Relaxed crystal structures

CaLaFeMoO6 (Pc), relaxed in r2SCAN+U:
{"group": "Pc", "cell": {"a": 5.534, "b": 5.641, "c": 9.513, "beta": 124.9}, "sites": [["Ca", "2a", 0, 0.2004, 0], ["La", "2a", 0.4712, 0.2892, 0.4962], ["Fe", "2a", 0.2345, 0.2504, 0.7492], ["Mo", "2a", 0.7338, 0.2493, 0.2478], ["O", "2a", 0.0776, 0.0343, 0.2958], ["O", "2a", 0.3837, 0.4596, 0.1993], ["O", "2a", 0.4875, 0.0373, 0.7067], ["O", "2a", 0.578, 0.2699, 1.0005], ["O", "2a", 0.9038, 0.2242, 0.498], ["O", "2a", 0.9796, 0.4588, 0.7949]]}

KMoO(PO4)Cl (P4/nmm), relaxed in r2SCAN+U:
{"group": "P4/nmm", "origin": 2, "cell": {"a": 6.464, "c": 7.342}, "sites": [["K", "2a", 0.75, 0.25, 0], ["Mo", "2c", 0.25, 0.25, 0.4073], ["P", "2b", 0.75, 0.25, 0.5], ["O", "2c", 0.25, 0.25, 0.6332], ["O", "8i", 0.25, 0.5625, 0.3716], ["Cl", "2c", 0.25, 0.25, 0.0518]]}

Ba2MnMoO6 (Fm-3m), relaxed in r2SCAN+U:
{"group": "Fm-3m", "cell": {"a": 8.202}, "sites": [["Ba", "8c", 0.25, 0.25, 0.25], ["Mn", "4a", 0, 0, 0], ["Mo", "4b", 0.5, 0.5, 0.5], ["O", "24e", 0.2653, 0, 0]]}

MgMo2O4 (F-43m), no spin, relaxed in r2SCAN+U:
{"group": "F-43m", "cell": {"a": 8.554}, "sites": [["Mg", "4a", 0, 0, 0], ["Mg", "4c", 0.25, 0.25, 0.25], ["Mo", "16e", 0.6092, 0.6092, 0.6092], ["O", "16e", 0.3716, 0.3716, 0.3716], ["O", "16e", 0.8646, 0.8646, 0.8646]]}
